Relaxed structures: Ti3Mo on amorphous Al2O3

The learned potential PET-MAD made the oxide and the electrode by melting and quenching. DFT then relaxed the atoms toward forces of 0.1 eV/Å.

A periodic stack of oxide and electrode (Al58Mo18O87Ti53), relaxed in r2SCAN:
216
Lattice="10.5 0 0 0 10.5 0 0 0 26.1101" pbc="T T T"
O 7.805 8.104 0.041
Al 10.229 3.204 0.481
O 2.258 5.733 0.454
O 7.202 5.347 0.616
Al 0.632 6.257 0.623
O 9.413 1.621 1.137
O 3.365 9.064 1.07
O 6.54 2.754 1.198
O 4.498 4.59 1.172
O 1.339 2.793 1.265
O 10.221 4.857 1.325
Al 10.323 0.06 1.436
Al 5.109 9.834 1.403
O 6.899 10.407 1.364
Al 7.675 1.443 1.673
Al 7.603 8.755 1.742
O 0.706 7.633 1.821
Al 3.199 5.591 1.892
O 5.856 8.287 1.994
O 1.466 10.482 1.975
Al 5.015 3.104 2.09
O 3.537 2.142 2.247
Al 2.197 8.569 2.324
O 9.244 9.423 2.297
Al 7.296 5.713 2.371
O 8.217 7.213 2.562
O 3.342 7.137 2.727
Al 1.991 2.969 2.897
O 4.634 10.491 3.011
Al 2.888 0.531 3.141
Al 9.932 4.676 3.075
Al 9.85 7.774 3.081
O 8.21 4.431 3.183
O 2.643 4.612 3.307
O 5.807 5.895 3.33
Al 4.985 7.453 3.287
O 7.897 1.735 3.357
O 0.295 3.332 3.725
O 5.739 3.318 3.677
O 10.317 6.142 3.837
O 2.303 9.424 3.943
O 2.012 1.683 4.189
Al 7.453 3.251 4.321
Al 5.382 10.169 4.625
Al 5.298 4.705 4.732
O 10.432 8.338 4.707
O 5.073 8.423 4.746
O 10.161 0.523 4.79
Al 8.382 0.784 4.773
Al 0.454 2.112 4.994
Al 0.916 9.727 5.034
O 7.048 10.264 5
Al 2.785 4.972 5.101
O 4.198 6.049 5.344
O 3.877 3.616 5.468
Al 0.078 6.716 5.521
O 4.209 0.534 5.645
O 8.382 2.375 5.631
O 6.828 4.569 5.578
O 1.485 5.691 5.959
Al 4.807 7.489 6.224
O 9.054 6.418 6.352
Al 3.954 2.18 6.553
O 0.673 2.572 6.639
O 1.575 10.027 6.639
Al 7.488 5.648 6.871
O 6.343 7.084 6.951
Al 3.383 10.224 7.091
O 3.603 8.355 7.208
Ti 8.047 2.632 7.59
Ti 2.117 6.208 7.928
Ti 1.118 1.139 8.033
Ti 0.106 3.765 8.152
Ti 9.657 6.843 8.19
Ti 5.565 3.591 8.318
Ti 1.355 8.62 8.323
Ti 6.152 0.582 8.602
Ti 6.859 8.069 8.671
Ti 3.62 1.571 9.127
Mo 2.922 4.268 9.067
Mo 8.062 4.645 9.194
Ti 4.251 8.827 9.234
Ti 9.508 9.343 9.487
Mo 9.104 1.643 9.594
Ti 5.422 5.739 9.857
Mo 0.441 5.535 10.016
Mo 6.498 2.565 10.268
Ti 1.33 2.664 10.371
Ti 2.066 10.118 10.456
Ti 8.306 6.771 10.645
Mo 7.332 9.972 10.561
Ti 3.117 6.753 10.832
Ti 0.648 7.819 11.105
Ti 4.104 3.62 11.227
Ti 9.34 3.638 11.288
Ti 4.94 0.43 11.376
Ti 5.731 7.981 11.462
Ti 10.216 0.676 11.601
Ti 6.82 4.534 12.103
Mo 1.75 4.755 12.124
Ti 7.598 1.668 12.343
Ti 2.486 1.418 12.452
Mo 3.516 8.932 12.512
Ti 8.95 8.858 12.505
Ti 9.896 5.92 12.851
Ti 4.617 5.804 13.06
Mo 5.373 2.586 13.271
Ti 0.309 2.764 13.508
Ti 7.213 7.028 13.518
Ti 1.214 9.761 13.537
Ti 6.459 9.951 13.568
Ti 2.205 6.861 13.78
Ti 8.324 3.636 14.215
Ti 3.08 3.716 14.173
Ti 3.983 0.431 14.415
Ti 9.199 0.512 14.458
Ti 4.918 7.937 14.824
Ti 10.426 7.774 15.017
Ti 0.664 4.949 15.146
Mo 5.882 4.871 15.096
Mo 1.604 1.655 15.335
Ti 8.402 6.054 15.415
Ti 6.814 1.675 15.462
Mo 7.868 8.961 15.477
Mo 2.509 8.98 15.651
Mo 3.713 5.876 16.094
Mo 4.521 2.773 16.155
Ti 9.821 2.72 16.303
Mo 5.49 10.149 16.524
Ti 0.267 10.061 16.645
Ti 2.369 3.751 17.145
Ti 3.105 0.71 17.184
Ti 7.045 4.202 17.2
Mo 9.831 5.457 17.178
Ti 1.615 6.75 17.216
Ti 6.671 7.364 17.309
Mo 9.245 7.974 17.519
Ti 4.02 8.312 17.573
Ti 7.785 10.308 17.672
Ti 4.79 2.664 18.568
O 6.089 4.242 18.939
O 3.052 3.486 19.174
Al 9.555 3.857 19.197
O 6.608 7.023 19.352
Al 5.159 10.129 19.422
Al 1.965 1.949 19.548
Al 2.551 5.178 19.548
O 4.274 8.478 19.49
O 9.496 8.015 19.734
Al 7.749 8.375 19.742
O 7.113 10.211 19.673
O 1.759 6.871 19.765
O 8.59 2.45 19.947
O 0.511 3.045 19.958
Al 5.824 5.597 19.994
O 0.668 0.577 20.237
O 5.667 1.957 20.329
O 4.09 5.822 20.426
O 9.863 5.242 20.507
Al 0.089 6.889 20.473
Al 3.215 7.635 20.601
Al 7.328 1.439 20.666
Al 9.963 1.683 20.85
O 2.751 1.546 21.244
O 4.963 10.309 21.228
O 1.996 4.709 21.344
O 2.384 9.041 21.308
Al 1.752 0.119 21.494
O 8.72 0.515 21.589
Al 0.349 4.219 21.608
O 7.618 8.215 21.57
Al 4.452 1.697 21.667
O 6.369 5.495 21.797
O 4.525 3.531 22.214
Al 3.46 5.076 22.2
O 10.417 2.635 22.306
O 0.366 7.25 22.282
O 7.215 2.543 22.447
O 3.125 7.019 22.356
Al 8.439 9.507 22.457
Al 6.788 7.043 22.581
Al 6.154 3.944 22.764
Al 1.773 8.318 22.819
Al 5.435 9.851 22.813
O 1.021 10.075 23.053
O 10.091 4.876 23.215
O 5.415 8.07 23.156
O 4.642 0.91 23.361
O 7.075 10.24 23.358
Al 9.728 6.574 23.579
Al 7.714 1.364 23.703
O 9.29 8.634 23.686
Al 9.94 3.208 23.94
O 7.814 6.515 23.932
O 3.602 5.361 23.97
Al 4.034 7.159 24.015
O 9.413 1.324 24.19
O 2.839 8.517 24.389
Al 0.36 0.341 24.492
O 6.057 4.318 24.547
Al 4.998 1.562 24.959
O 6.718 1.924 25.024
O 0.79 3.055 25.062
O 1.978 0.702 25.306
O 10.284 6.921 25.308
O 3.863 2.883 25.408
O 8.863 3.591 25.396
Al 4.451 4.78 25.418
O 5.141 6.655 25.387
Al 9.347 8.454 25.401
Al 6.914 6.643 25.538
Al 3.056 9.805 25.634
Al 7.156 3.637 25.822
O 4.656 0.11 25.893
Al 2.214 2.402 25.876
O 10.292 9.838 25.882

A periodic stack of oxide and electrode (Al58Mo18O87Ti53), relaxed in r2SCAN:
216
Lattice="10.5 0 0 0 10.5 0 0 0 26.5769" pbc="T T T"
O 7.128 8.427 0.036
Al 9.025 8.567 0.116
Al 3.103 5.765 0.319
O 6.42 3.256 0.394
O 9.259 4.618 0.514
O 6.551 5.744 0.481
O 3.746 4.028 0.584
Al 0.64 0.464 0.661
Al 6.053 1.57 0.727
O 4.299 1.213 0.773
Al 3.072 2.483 0.998
Al 3.818 9.985 1.03
Al 7.572 4.446 1.106
O 1.395 5.853 1.13
O 1.999 9.774 1.114
Al 6.029 7.364 1.215
Al 1.442 7.817 1.291
O 10.142 8.182 1.508
O 4.377 6.514 1.567
Al 10.413 5.211 1.753
O 5.221 9.248 1.846
O 10.444 1.279 2.076
O 6.506 1.153 2.39
O 7.079 7.636 2.615
O 2.614 2.308 2.686
O 7.615 4.023 2.815
O 0.426 4.005 2.914
O 9.396 6.186 2.88
O 2.285 7.574 2.897
Al 6.616 9.781 2.889
O 8.444 9.798 2.898
Al 3.671 6.391 3.197
Al 9.188 8.078 3.202
Al 0.916 2.32 3.266
Al 9.352 0.729 3.443
Al 6.77 2.558 3.51
O 2.995 4.874 3.81
Al 8.466 5.14 4.032
O 8.213 1.865 4.235
Al 3.385 3.066 4.192
O 0.082 8.914 4.248
O 5.245 2.961 4.311
Al 6.615 7.362 4.307
O 4.771 7.17 4.38
Al 1.596 8.056 4.42
O 0.224 1.212 4.503
Al 1.087 4.812 4.484
O 6.32 9.233 4.588
O 6.936 5.653 4.839
O 8.374 7.657 4.831
O 1.662 3.166 4.983
O 9.798 4.733 5.115
O 3.557 1.363 5.19
O 1.311 6.48 5.23
O 2.808 8.958 5.305
Al 4.344 8.206 5.775
Al 10.227 9.691 5.892
Al 4.98 2.129 6.013
O 8.639 10.467 6.027
Al 8.204 1.824 6.084
O 6.473 1.218 6.195
Al 0.959 1.929 6.182
Al 6.753 9.939 6.233
Al 3.065 0.022 6.294
O 7.638 3.56 6.299
O 1.113 0.101 6.544
Al 6.686 5.037 6.59
Al 8.539 7.493 6.583
O 4.893 9.708 6.604
O 9.834 2.481 6.742
O 4.256 3.493 6.846
Al 9.273 4.266 6.794
O 10.188 8.101 6.807
Al 0.957 6.719 7.013
O 8.302 5.867 7.211
O 4.287 7.148 7.177
O 7.231 8.466 7.271
O 0.22 5.052 7.618
Ti 4.084 5.182 7.836
Mo 3.047 2.48 8.455
Ti 1.744 0.285 8.611
Ti 5.889 7.014 8.566
Ti 3.083 7.836 8.648
Ti 4.532 10.369 8.574
Ti 0.469 3.214 8.737
Ti 1.581 5.63 9.162
Ti 9.16 5.681 9.326
Ti 0.25 8.317 9.299
Ti 7.721 8.993 9.324
Ti 9.267 0.757 9.49
Ti 8.325 3.123 10.111
Mo 6.582 0.968 10.155
Ti 5.57 3.993 10.475
Mo 5.304 8.903 10.537
Mo 4 1.365 10.647
Ti 2.804 3.94 10.653
Ti 4.054 6.389 10.681
Ti 1.299 1.749 10.885
Ti 2.728 9.453 10.928
Mo 6.663 6.839 11.108
Mo 1.326 6.992 11.148
Mo 10.419 9.805 11.334
Ti 0.055 4.384 11.408
Ti 9.137 7.493 11.668
Ti 7.889 4.901 12.109
Ti 7.339 9.775 12.14
Ti 9.365 1.328 12.205
Ti 6.572 2.263 12.483
Ti 4.767 0.125 12.898
Ti 3.74 2.831 12.967
Ti 2.4 5.671 13.003
Ti 1.835 0.635 13.194
Ti 5.154 5.241 13.169
Ti 4.267 7.892 13.193
Ti 1.341 8.383 13.299
Mo 1.11 3.201 13.402
Ti 7.156 7.201 13.689
Mo 9.048 3.127 13.83
Ti 9.257 9.293 13.99
Ti 10.145 6.057 14.158
Mo 7.601 0.722 14.466
Ti 7.212 4.258 14.76
Ti 10.395 1.091 15.223
Ti 5.203 1.635 15.206
Ti 6.096 9.145 15.281
Ti 3.17 9.991 15.34
Mo 2.532 4.924 15.436
Ti 2.334 2.362 15.581
Ti 2.565 7.332 15.645
Mo 10.181 4.007 15.852
Mo 0.351 8.652 15.925
Ti 5.372 6.445 15.952
Mo 8.71 7.161 16.08
Mo 4.984 3.987 16.158
Mo 7.988 2.249 16.788
Ti 8.851 10.169 16.962
Ti 0.489 5.893 17.116
Mo 6.102 0.153 17.171
Ti 7.84 4.954 17.207
Mo 3.363 1.183 17.556
Ti 1.342 10.275 17.646
Ti 4.213 8.935 17.714
Ti 0.262 2.492 17.772
Ti 7.034 7.95 17.834
Ti 2.755 4.113 17.901
Ti 5.451 2.533 18.197
Ti 10.201 8.004 18.525
Al 5.573 5.29 18.554
Ti 8.115 3.04 19.196
Ti 6.958 0.429 19.388
Al 9.624 0.718 19.394
O 1.082 9.216 19.363
O 3.91 8.341 19.547
O 10.11 2.604 19.712
O 2.506 4.819 19.715
O 6.921 7.526 19.769
O 6.323 2.271 19.979
Al 1.08 5.906 20.052
O 4.921 5.748 20.255
Al 5.25 7.509 20.357
O 9.655 7.508 20.429
Al 2.415 8.746 20.366
Al 3.743 4.488 20.97
Al 8.038 6.939 21.025
O 1.975 7.182 21.091
O 9.721 0.252 21.167
Al 0.582 3.075 21.169
O 2.308 2.862 21.438
Al 9.646 9.001 21.415
O 7.084 0.465 21.534
O 0.419 4.869 21.487
O 5.51 8.668 21.655
Al 5.973 1.981 21.754
O 2.702 9.733 21.846
O 7.593 5.53 21.871
O 4.747 3.358 22.038
O 8.167 8.359 22.162
Al 8.713 1.412 22.353
O 4.611 0.878 22.463
O 10.066 2.579 22.501
O 3.432 5.384 22.549
Al 3.335 2.113 22.638
O 7.395 2.709 22.595
Al 7.038 9.574 22.634
Al 2.48 6.809 22.724
Al 4.39 9.538 22.662
O 0.231 8.946 22.764
Al 1.512 10.091 23.134
Al 7.454 4.402 23.172
Al 0.094 4.85 23.25
O 1.919 1.204 23.604
O 0.982 6.453 23.645
O 3.519 8.036 23.555
O 8.384 0.22 23.712
Al 4.335 4.516 23.791
O 5.852 9.502 23.927
O 8.982 4.759 24.07
O 3.395 3.059 24.238
Al 0.264 7.973 24.256
O 6.05 4.429 24.358
O 0.752 3.901 24.73
O 1.542 9.23 24.743
Al 1.818 2.496 24.824
Al 3.061 8.457 25.194
O 4.084 5.574 25.341
Al 8.513 0.761 25.377
O 9.559 7.654 25.369
Al 9.612 3.883 25.479
Al 6.075 9.508 25.632
O 9.074 2.311 25.673
O 4.329 9.369 25.999
O 6.838 0.55 26.101
Al 5.435 4.618 26.133
O 9.646 10.27 26.405
O 1.704 1.843 26.513
O 2.509 7.45 26.457

A periodic stack of oxide and electrode (Al58Mo18O87Ti53), relaxed in r2SCAN:
216
Lattice="10.5 0 0 0 10.5 0 0 0 27.2263" pbc="T T T"
O 3.95 5.783 0.036
O 5.857 0.286 0.188
O 6.778 4.67 0.327
O 10.244 7.883 0.27
Al 5.818 9.068 0.368
Al 5.095 4.527 0.529
O 0.359 2.14 0.708
O 7.536 8.655 0.813
Al 0.555 3.922 0.904
Al 2.363 5.875 0.883
Al 5.713 1.739 1.065
O 4.241 8.755 1.128
O 0.488 10.041 1.375
Al 7.863 4.086 1.514
O 7.362 2.316 1.675
O 2.181 4.186 1.663
O 9.609 4.411 1.798
O 1.706 7.043 2.033
Al 0.323 8.26 1.998
Al 0.699 1.108 2.173
O 4.754 4.533 2.34
O 4.679 1.915 2.523
O 6 7.348 2.505
Al 7.64 8.21 2.593
O 9.271 7.386 2.651
O 2.255 1.566 2.821
Al 3.308 3.321 2.761
Al 4.425 8.178 2.76
Al 8.082 1.26 2.916
O 7.559 5.115 2.922
O 7.503 10.07 3.008
O 9.831 1.384 3.229
Al 5.896 5.664 3.161
Al 9.321 5.662 3.343
Al 3.723 0.787 3.467
O 3.679 6.912 3.742
O 0.945 8.543 3.819
O 0.586 5.555 3.918
Al 1.835 6.925 3.894
O 4.277 9.622 3.877
O 7.736 1.802 4.543
O 2.768 3.812 4.49
O 7.459 8.043 4.469
Al 7.583 9.733 4.785
O 5.837 5.868 4.906
O 3.725 1.454 5.085
Al 1.116 4.337 5.098
O 9.217 10.102 5.146
Al 9.639 1.471 5.155
O 8.738 5.605 5.169
Al 0.312 9.421 5.203
O 10.217 3.205 5.327
O 0.902 0.594 5.527
Al 7.326 6.649 5.519
Al 4.15 6.408 5.576
O 2.305 6.62 5.686
Al 4.7 9.524 5.699
O 6.271 10.418 5.783
Al 3.849 3.161 5.89
Al 6.91 1.621 6.101
Al 2.45 0.95 6.254
O 5.596 2.758 6.436
Al 9.282 4.404 6.448
O 4.798 7.896 6.351
O 4.221 4.835 6.552
O 0.538 8.44 6.627
O 0.568 5.065 6.713
O 3.322 10.004 6.715
O 8.578 1.49 6.81
O 2.598 2.517 7.065
Al 1.168 6.796 7.08
O 7.4 7.285 7.136
Al 5.702 4.286 7.49
Ti 0.735 9.351 8.369
Ti 9.375 1.749 8.516
Ti 3.695 9.154 8.5
Ti 8.388 6.484 8.554
Mo 5.858 7.66 8.569
Ti 0.357 4.698 8.843
Mo 7.976 3.917 8.946
Ti 2.176 2.375 8.982
Ti 3.022 6.24 9.584
Mo 0.115 7.11 9.735
Ti 5.129 2.315 9.882
Ti 5.923 5.427 10.011
Ti 9.077 9.557 10.14
Ti 6.086 9.958 10.081
Mo 3.321 0.208 10.348
Ti 0.431 0.79 10.582
Mo 3.06 3.985 10.755
Ti 1.685 8.531 10.837
Ti 7.548 7.584 10.886
Ti 4.721 7.898 10.938
Ti 8.097 1.857 10.962
Mo 0.122 3.153 10.968
Ti 8.724 4.928 11.07
Ti 1.006 5.582 11.653
Mo 6.111 3.693 11.807
Ti 2.767 1.811 12.108
Ti 5.727 1.068 12.372
Ti 4.003 5.665 12.506
Ti 9.693 7.658 12.626
Mo 8.688 10.222 12.661
Ti 6.84 6.002 12.935
Ti 3.71 9.728 12.896
Ti 1.025 9.976 12.944
Ti 6.466 8.976 12.974
Ti 2.13 7.509 13.4
Ti 10.141 1.822 13.46
Ti 1.688 3.856 13.603
Ti 7.386 2.798 13.744
Ti 9.366 4.795 13.788
Ti 4.273 3.199 13.887
Mo 4.764 0.544 14.826
Ti 2.132 1.2 14.949
Mo 0.036 6.808 14.944
Ti 5.075 7.426 14.923
Ti 7.959 7.669 14.931
Ti 7.695 0.074 15.107
Ti 5.907 4.857 15.093
Ti 2.894 5.678 15.285
Ti 10.436 9.829 15.352
Ti 2.909 9.038 15.581
Ti 0.463 4.311 16.049
Ti 5.954 2.332 16.075
Ti 8.838 2.443 16.051
Ti 8.221 5.144 16.349
Mo 3.279 3.147 16.366
Mo 5.963 9.223 16.594
Mo 4.499 5.35 17.142
Mo 1.444 7.27 17.131
Mo 0.918 1.894 17.168
Ti 9.011 8.545 17.238
Ti 3.937 0.695 17.366
Mo 1.479 9.954 17.4
Ti 6.662 6.932 17.66
Mo 6.888 0.84 17.864
Ti 9.547 0.61 18.043
Mo 9.75 6.295 18.094
Ti 4.011 8.098 18.063
Ti 6.189 3.676 18.34
Ti 1.977 5.019 18.304
Ti 9.636 3.812 18.456
Ti 7.166 9.347 19.322
Al 2.001 7.293 19.859
O 3.627 8.194 20.08
O 6.117 4.015 20.237
O 2.156 5.493 20.187
O 9.171 3.592 20.362
Al 7.796 4.654 20.474
Al 6.579 1.303 20.659
Al 9.201 7.378 20.701
O 0.811 8.275 20.727
O 5.847 10.117 20.755
O 7.618 6.373 20.903
O 8.43 9.016 20.946
O 1.152 2.875 21.054
Al 4.279 9.466 21.119
O 2.888 0.159 21.169
O 10.495 0.54 21.201
Al 1.27 9.836 21.329
Al 9.924 2.336 21.379
O 8.186 1.396 21.485
O 3.524 3.314 21.455
Al 2.051 4.374 21.507
Al 2.496 1.844 21.677
Al 5.195 3.843 21.843
Al 8.959 10.38 21.876
O 5.688 2.04 22.075
O 5.01 5.823 22.124
O 7.3 4.33 22.446
Al 6.731 6.045 22.375
O 2.317 6.857 22.388
O 9.714 7.036 22.467
O 4.483 8.79 22.838
Al 3.922 7.005 22.925
Al 0.85 7.565 22.973
O 1.124 9.337 23.042
O 9.932 2.972 23.075
O 1.778 1.428 23.275
O 1.898 4.325 23.304
O 9.278 10.467 23.641
Al 8.422 3.63 23.733
O 7.192 7.011 23.681
Al 5.729 2.219 23.83
O 4.889 3.761 23.782
Al 0.603 0.18 24.12
Al 1.051 2.872 24.111
Al 9.097 6.649 24.181
Al 4.811 9.888 24.315
O 7.431 2.145 24.43
Al 3.363 4.473 24.357
O 3.82 6.235 24.584
O 0.372 6.996 24.637
O 6.63 9.821 24.572
O 4.596 1.131 24.676
O 8.87 4.997 24.656
Al 8.095 0.487 24.867
Al 6.918 8.08 24.985
O 0.219 1.721 25.213
O 2.626 3.211 25.379
O 3.757 9.024 25.386
O 8.567 7.954 25.467
O 0.9 9.854 25.72
Al 3.611 1.911 26.098
Al 3.991 7.237 26.087
O 5.731 7.8 26.237
Al 0.678 6.955 26.331
O 8.946 0.094 26.43
Al 2.464 9.495 26.5
Al 0.228 0.766 26.716
O 2.296 7.624 26.726
O 2.699 0.688 26.911
Al 8.905 8.852 26.941
O 0.96 5.341 27.062
O 4.744 2.836 27.192

A periodic stack of oxide and electrode (Al58Mo18O87Ti53), relaxed in r2SCAN:
216
Lattice="10.5 0 0 0 10.5 0 0 0 27.0633" pbc="T T T"
O 1.719 1.451 0.076
O 7.831 10.104 0.122
Al 1.444 8.507 0.169
Al 3.574 1.455 0.417
O 4.481 2.99 0.381
O 5.565 7.818 0.615
O 4.917 0.163 0.757
Al 9.683 10 0.814
Al 9.28 5.589 0.859
Al 1.986 5.834 0.896
O 8.705 3.867 0.961
Al 4.218 8.99 0.971
O 9.786 1.179 1.097
Al 6.002 3.489 1.078
Al 6.615 0.364 1.184
O 8.005 6.567 1.363
O 6.973 2.078 1.516
O 2.637 7.458 1.513
O 0.992 9.644 1.5
O 0.313 5.59 1.711
Al 1.081 1.272 1.822
Al 6.385 6.674 1.791
Al 8.951 2.432 2.001
O 5.563 5.05 1.983
O 9.245 8.932 2.082
O 2.887 1.57 2.236
O 2.507 4.799 2.336
O 0.301 2.855 2.545
O 4.017 9.214 2.752
O 6.721 10.103 2.85
Al 4.067 5.062 3.041
Al 0.887 4.463 3.214
Al 2.978 7.861 3.169
Al 7.924 8.782 3.19
Al 0.176 9.316 3.263
O 6.628 7.54 3.353
O 0.518 0.532 3.491
O 8.514 1.908 3.655
Al 3.415 2.164 3.818
O 4.14 6.674 3.799
Al 5.166 9.967 3.874
O 1.464 8.148 4.042
O 4.982 1.197 4.088
O 4.271 3.733 4.132
Al 10.407 2.041 4.338
Al 6.878 1.594 4.402
O 9.237 8.887 4.38
O 10.035 3.967 4.535
O 1.897 2.615 4.752
O 1.597 5.318 4.814
Al 5.652 7.274 4.858
O 6.562 3.151 5.187
O 4.958 8.898 5.295
Al 1.396 6.964 5.427
O 7.146 0.245 5.544
Al 5.061 4.149 5.75
O 5.771 5.774 5.752
Al 9.892 5.022 5.91
O 10.165 6.795 5.864
Al 8.995 8.118 5.894
O 10.047 1.292 5.969
O 7.288 7.728 5.961
Al 1.922 3.873 6.074
Al 8.532 0.52 6.616
O 3.522 4.306 6.641
O 8.272 5.063 6.627
O 2.244 0.276 6.723
Al 7.443 3.531 6.654
O 2.457 7.41 6.722
O 9.318 9.422 6.971
Ti 3.197 9.2 7.056
O 0.505 4.415 7.16
Al 6.909 6.397 7.159
O 7.891 2.032 7.345
Ti 6.084 9.367 7.261
Al 0.637 0.936 7.369
O 5.887 3.771 7.511
Ti 5.774 1.737 8.274
Ti 2.965 1.336 8.355
Ti 3.891 3.867 8.571
Ti 2.487 6.88 8.785
Ti 9.198 9.185 8.899
Ti 0.915 3.18 8.965
Ti 9.947 5.597 8.977
Ti 8.351 1.798 9.289
Ti 5.557 7.457 9.277
Al 1.704 9.486 9.332
Ti 6.648 4.514 9.374
Ti 4.374 9.887 9.536
Ti 6.811 10.007 10.023
Mo 0.011 0.875 10.191
Mo 7.901 6.912 10.253
Mo 5.624 2.503 10.646
Mo 9.004 3.766 10.596
Ti 0.358 7.682 10.655
Ti 1.55 5.061 10.896
Ti 4.409 5.395 10.891
Ti 2.884 2.37 11.05
Mo 3.239 7.875 11.073
Ti 8.874 9.519 11.592
Ti 9.624 5.712 11.915
Ti 5.854 8.074 11.979
Ti 1.671 10.202 11.966
Ti 7.629 1.758 12.083
Mo 0.529 2.802 12.133
Ti 6.906 5.023 12.144
Ti 4.82 0.429 12.271
Ti 1.596 7.031 12.935
Ti 9.966 0.943 13.435
Ti 5.363 3.074 13.423
Ti 8.121 7.429 13.449
Ti 4.444 5.983 13.487
Ti 3.557 8.804 13.596
Mo 2.641 1.462 13.666
Mo 10.195 8.883 13.684
Ti 2.108 4.348 13.84
Ti 7.237 10.027 13.779
Ti 8.37 3.403 14.211
Ti 10.204 5.557 14.688
Mo 7.001 5.678 14.748
Ti 5.615 8.037 15.111
Ti 1.472 9.865 15.12
Ti 4.416 0.245 15.298
Mo 0.64 2.551 15.286
Mo 2.346 6.815 15.37
Ti 3.652 2.906 15.641
Ti 6.89 1.442 15.727
Ti 9.528 0.534 16.061
Mo 4.181 5.406 16.06
Mo 0.081 7.623 16.112
Ti 8.228 8.569 16.09
Ti 6.265 3.942 16.374
Ti 1.317 4.376 16.731
Mo 2.288 0.956 16.939
Mo 8.927 3.107 16.933
Ti 3.377 8.701 16.901
Ti 8.694 5.766 16.995
Ti 6.033 6.827 17.485
Ti 6.284 9.796 17.514
Mo 4.734 1.431 17.7
Ti 0.362 9.438 18.025
Ti 0.232 1.865 18.325
Mo 8.589 0.182 18.396
Ti 4.229 3.838 18.388
Al 0.451 6.698 18.492
Ti 6.776 2.396 18.671
Mo 6.856 5.101 18.847
Ti 8.257 7.973 18.835
O 9.073 6.029 19.022
Al 9.825 4.353 19.408
O 0.98 5.313 19.523
O 0.786 8.151 19.517
O 0.237 2.77 20.086
O 3.302 3.96 20.244
O 8.44 0.967 20.653
O 8.21 7.965 20.767
Al 4.947 4.936 20.874
O 6.467 6.007 20.942
Al 2.043 5.292 20.982
O 8.771 4.049 21.078
Al 8.538 9.72 21.107
Al 9.388 2.337 21.154
Al 2.455 2.627 21.211
Al 0.878 8.279 21.226
O 1.909 1.013 21.353
O 3.629 6.064 21.588
O 1.019 6.612 21.848
Al 7.458 4.889 21.93
Al 6.951 7.537 21.931
O 2.457 8.787 21.851
O 10.198 9.375 22.026
O 1.62 3.97 22.163
O 5.963 3.945 22.262
O 5.332 8.039 22.519
O 7.312 9.469 22.474
Al 2.523 10.443 22.511
O 3.625 2.561 22.602
Al 3.631 7.601 22.566
O 9.474 2.112 22.915
O 7.736 6.254 23.103
Al 5.22 2.727 23.348
Al 5.769 9.676 23.291
O 4.093 10.296 23.297
Al 0.729 6.176 23.509
O 6.468 1.471 23.719
Al 2.675 3.759 23.7
O 9.956 5.008 23.831
Al 10.38 9.417 23.806
Al 8.199 1.414 24.012
Al 10.194 3.292 24.054
O 10.216 7.591 24.116
O 1.401 10.405 24.133
O 2.219 5.478 24.176
O 3.147 7.937 24.305
O 8.93 10.32 24.483
O 1.329 2.772 24.569
O 4.294 3.66 24.614
Al 8.81 6.434 24.56
Al 3.739 9.647 25.035
O 5.52 9.176 25.073
O 8.778 2.751 25.159
Al 1.833 1.264 25.383
O 7.695 7.69 25.428
O 4.892 6.26 25.507
Al 2.972 6.502 25.459
O 3.536 0.891 25.604
Al 8.479 9.214 25.817
Al 5.936 7.619 25.851
Al 4.638 4.453 26.139
O 8.99 5.469 26.112
Al 8.167 3.917 26.319
O 10.199 9.11 26.424
O 6.452 4.165 26.534
O 1.436 6.907 26.484
O 3.071 9.082 26.665
O 3.121 5.169 26.756
